Relaxed point defects in Mg2CuGaS4 (Pmn21)

Each is one defect in a periodic cell, named by the atoms that it adds and removes. Nearby atoms may have rearranged, and its site needn't be the most stable one. Unless it was free, the lattice is the bulk crystal's, which may come from another functional.

Ga in place of one Mg atom (Cu20Ga21Mg39S80, charge +1), relaxed in r2SCAN+rVV10:
160
Lattice="-15.4593 0 0 -7.7296 -6.6846 12.6569 -7.7296 13.3693 6.3285" pbc="T T T"
S -15.471 -0.994 2.303
S -11.61 -1.042 2.297
S -7.739 -0.985 2.309
S -3.87 -1.043 2.285
S -13.54 2.154 2.322
S -17.385 2.181 2.451
S -9.645 2.179 2.455
S -5.821 2.171 2.452
Ga -15.498 1.107 3.137
Cu -11.596 1.105 3.152
Ga -7.727 1.12 3.17
Cu -3.874 1.092 3.178
Mg -17.391 4.524 3.188
Mg -13.536 4.516 3.163
Mg -9.634 4.511 3.195
Mg -5.807 4.509 3.178
S -15.435 1.068 5.407
S -15.468 7.742 5.445
S -7.735 7.735 5.441
S -19.321 0.988 5.478
S -11.607 0.999 5.45
S -7.731 1.051 5.45
S -19.326 7.678 5.475
S -11.597 7.677 5.473
S -17.41 -2.164 5.625
S -13.516 -2.171 5.619
S -9.688 -2.169 5.624
S -5.784 -2.164 5.618
S -17.414 4.516 5.624
S -13.509 4.508 5.598
S -9.68 4.515 5.63
S -5.779 4.521 5.621
S -21.263 11.208 5.611
S -13.51 11.205 5.619
S -9.67 11.225 5.613
S -17.445 11.252 5.615
Ga -19.329 -1.122 6.331
Cu -15.459 -1.07 6.317
Ga -11.604 -1.117 6.317
Cu -7.735 -1.09 6.332
Mg -17.394 2.178 6.333
Mg -9.675 2.177 6.339
Mg -5.788 2.183 6.34
Ga -19.327 5.568 6.339
Cu -15.458 5.595 6.323
Ga -11.595 5.566 6.328
Cu -7.729 5.599 6.336
Mg -21.255 8.853 6.338
Mg -17.409 8.885 6.331
Mg -13.523 8.863 6.341
Mg -9.669 8.873 6.333
Ga -11.598 12.248 6.335
Cu -15.464 12.277 6.337
Cu -7.73 12.305 6.332
Mg -13.511 2.186 6.359
Ga -19.371 12.231 6.359
S -19.33 -1.051 8.619
S -15.46 -0.972 8.621
S -11.601 -1.036 8.599
S -7.73 -0.985 8.639
S -19.326 5.641 8.619
S -11.605 5.636 8.608
S -15.46 5.7 8.629
S -7.734 5.702 8.639
S -17.385 -4.517 8.798
S -13.55 -4.515 8.789
S -9.63 -4.514 8.811
S -5.798 -4.503 8.76
S -21.275 2.172 8.787
S -17.379 2.17 8.781
S -13.547 2.181 8.793
S -9.641 2.17 8.788
S -21.276 8.852 8.781
S -17.378 8.862 8.775
S -13.549 8.857 8.787
S -9.647 8.855 8.778
Mg -21.273 -2.178 9.483
Mg -17.375 -2.17 9.483
Mg -13.54 -2.169 9.492
Mg -9.664 -2.161 9.492
Cu -19.327 1.09 9.5
Ga -15.463 1.13 9.495
Cu -11.595 1.097 9.499
Ga -7.727 1.126 9.496
Mg -21.269 4.513 9.503
Mg -17.382 4.511 9.503
Mg -13.542 4.519 9.518
Mg -9.66 4.514 9.503
Ga -23.193 7.808 9.495
Cu -19.323 7.78 9.503
Ga -15.465 7.808 9.488
Cu -11.597 7.776 9.497
Mg -21.278 11.177 9.513
Mg -17.383 11.189 9.508
Mg -13.542 11.195 9.5
Mg -9.673 11.181 9.509
S -11.578 -5.695 11.805
S -19.413 -5.634 11.842
S -15.475 -5.638 11.78
S -7.641 -5.578 11.821
S -19.355 0.933 11.8
S -23.178 1.006 11.782
S -15.467 1.046 11.774
S -11.595 0.985 11.8
S -23.191 7.731 11.778
S -19.323 7.671 11.806
S -15.467 7.73 11.775
S -11.586 7.668 11.8
S -17.399 -2.173 11.936
S -13.508 -2.171 11.938
S -9.689 -2.169 11.936
S -21.238 4.507 11.949
S -21.247 -2.286 11.985
S -25.142 4.507 11.953
S -17.413 4.505 11.954
S -13.511 4.523 11.968
Mg -13.516 8.862 12.628
Ga -21.249 -4.509 12.659
Mg -17.388 -4.486 12.681
Mg -13.519 -4.508 12.662
Mg -9.681 -4.482 12.676
Cu -23.19 -1.128 12.668
Ga -19.288 -1.15 12.69
Cu -15.45 -1.087 12.661
Ga -11.604 -1.118 12.663
Mg -25.122 2.164 12.664
Mg -21.255 2.173 12.668
Mg -17.42 2.159 12.656
Mg -13.521 2.177 12.662
Cu -23.19 5.589 12.66
Ga -19.326 5.56 12.658
Cu -15.467 5.597 12.677
Ga -11.591 5.565 12.667
Mg -25.128 8.863 12.671
Mg -21.249 8.856 12.668
Mg -17.403 8.861 12.674
S -11.598 -1.046 14.942
S -19.328 5.643 14.94
S -19.316 -1.056 14.954
S -23.189 -0.994 14.966
S -15.459 -0.985 14.962
S -27.055 5.655 14.959
S -23.188 5.7 14.965
S -15.459 5.716 14.991
S -25.103 2.171 15.112
S -21.274 2.166 15.111
S -17.378 2.171 15.104
S -13.544 2.167 15.108
Cu -27.053 1.093 15.83
Ga -23.189 1.127 15.822
Cu -19.324 1.095 15.831
Ga -15.462 1.125 15.817
Mg -25.114 4.51 15.82
Mg -21.264 4.507 15.827
Mg -17.395 4.507 15.822
Mg -13.53 4.498 15.814
Ga -23.192 7.806 15.824
Cu -19.326 7.778 15.83
Ga -15.426 7.833 15.791
Cu -27.071 7.793 15.85

One Cu vacancy (Cu19Ga20Mg40S80, charge -1), relaxed in r2SCAN+rVV10:
159
Lattice="-15.4593 0 0 -7.7296 -6.6846 12.6569 -7.7296 13.3693 6.3285" pbc="T T T"
S -11.594 -1.053 2.289
S -3.867 -1.053 2.289
S -15.46 -0.983 2.313
S -7.73 -0.992 2.313
S -17.376 2.177 2.461
S -13.543 2.177 2.461
S -9.645 2.165 2.453
S -5.815 2.165 2.453
Mg -17.347 4.549 3.131
Mg -13.572 4.55 3.131
Ga -15.46 1.138 3.161
Cu -11.599 1.091 3.175
Ga -7.73 1.122 3.165
Cu -3.861 1.091 3.175
Mg -9.658 4.505 3.175
Mg -5.801 4.506 3.174
S -15.459 1.045 5.448
S -7.729 1.039 5.445
S -19.326 0.982 5.478
S -11.591 0.982 5.478
S -19.327 7.665 5.475
S -15.459 7.737 5.463
S -11.59 7.664 5.475
S -7.729 7.727 5.458
S -17.412 -2.176 5.621
S -13.505 -2.175 5.621
S -9.68 -2.173 5.622
S -5.778 -2.172 5.621
S -17.412 4.517 5.603
S -13.506 4.517 5.603
S -9.679 4.506 5.622
S -5.78 4.506 5.622
S -21.238 11.195 5.625
S -17.412 11.191 5.622
S -13.506 11.191 5.621
S -9.681 11.195 5.625
Ga -19.326 -1.125 6.344
Cu -15.459 -1.094 6.332
Ga -11.591 -1.125 6.344
Mg -17.4 2.185 6.327
Mg -13.518 2.184 6.326
Mg -5.792 2.168 6.35
Ga -19.321 5.552 6.328
Cu -15.459 5.589 6.33
Ga -11.597 5.552 6.328
Cu -7.73 5.585 6.342
Mg -21.246 8.857 6.338
Mg -17.4 8.854 6.335
Mg -13.517 8.854 6.335
Mg -9.672 8.857 6.339
Ga -19.321 12.245 6.334
Ga -11.597 12.245 6.334
Cu -15.459 12.266 6.337
Cu -7.73 12.282 6.336
Cu -7.729 -1.095 6.355
Mg -9.665 2.169 6.35
S -19.324 -1.05 8.617
S -15.46 -0.988 8.637
S -11.594 -1.05 8.617
S -7.73 -0.98 8.648
S -19.325 5.635 8.614
S -11.594 5.635 8.615
S -15.46 5.694 8.64
S -7.73 5.693 8.647
S -17.374 -4.514 8.786
S -13.546 -4.513 8.786
S -9.644 -4.503 8.789
S -5.817 -4.503 8.788
S -21.274 2.17 8.783
S -17.372 2.17 8.775
S -13.547 2.17 8.775
S -9.646 2.17 8.784
S -21.277 8.854 8.786
S -17.376 8.852 8.785
S -13.544 8.852 8.784
S -9.642 8.855 8.787
Mg -17.385 -2.174 9.516
Mg -13.533 -2.174 9.516
Cu -19.324 1.091 9.51
Ga -15.46 1.123 9.493
Cu -11.596 1.091 9.51
Mg -21.262 4.495 9.512
Mg -17.385 4.503 9.505
Mg -13.534 4.503 9.505
Mg -9.657 4.494 9.512
Ga -23.189 7.802 9.499
Cu -19.326 7.774 9.507
Ga -15.46 7.804 9.493
Cu -11.594 7.774 9.507
Mg -21.268 11.196 9.505
Mg -17.383 11.189 9.509
Mg -13.536 11.188 9.508
Mg -9.651 11.196 9.506
Mg -21.271 -2.159 9.557
Mg -9.648 -2.16 9.557
Ga -7.73 1.13 9.55
S -19.32 -5.707 11.808
S -11.597 -5.707 11.808
S -15.458 -5.648 11.778
S -7.729 -5.633 11.786
S -23.188 1.013 11.778
S -19.313 0.976 11.81
S -11.605 0.977 11.81
S -15.458 1.06 11.776
S -23.188 7.723 11.781
S -19.321 7.667 11.811
S -15.458 7.734 11.776
S -11.597 7.668 11.811
S -21.187 -2.184 11.96
S -17.374 -2.169 11.954
S -13.544 -2.169 11.955
S -9.73 -2.184 11.96
S -25.146 4.496 11.957
S -21.232 4.495 11.957
S -17.408 4.515 11.952
S -13.51 4.515 11.952
Ga -19.322 -1.156 12.647
Ga -11.596 -1.156 12.647
Mg -21.237 -4.479 12.661
Mg -17.398 -4.503 12.66
Mg -13.519 -4.503 12.66
Mg -9.68 -4.479 12.661
Cu -15.459 -1.072 12.678
Mg -25.1 2.128 12.662
Mg -21.277 2.127 12.662
Mg -17.409 2.171 12.669
Mg -13.509 2.172 12.669
Cu -23.189 5.575 12.661
Ga -19.329 5.552 12.664
Cu -15.459 5.597 12.671
Ga -11.589 5.552 12.664
Mg -25.129 8.857 12.67
Mg -21.247 8.857 12.67
Mg -17.397 8.862 12.679
Mg -13.52 8.863 12.679
S -19.309 -1.051 14.94
S -11.61 -1.05 14.94
S -23.189 -0.959 14.918
S -27.054 5.638 14.946
S -19.324 5.638 14.946
S -15.459 -0.982 14.979
S -23.189 5.698 14.968
S -15.459 5.709 14.975
S -25.1 2.173 15.12
S -21.279 2.171 15.12
S -17.37 2.176 15.117
S -13.549 2.176 15.117
Cu -27.051 1.092 15.823
Ga -23.19 1.08 15.822
Cu -19.327 1.091 15.823
Ga -15.46 1.126 15.829
Mg -25.111 4.496 15.828
Mg -21.266 4.495 15.827
Mg -17.38 4.512 15.834
Mg -13.538 4.512 15.834
Cu -27.059 7.779 15.833
Ga -23.189 7.806 15.825
Cu -19.32 7.779 15.833
Ga -15.46 7.824 15.836
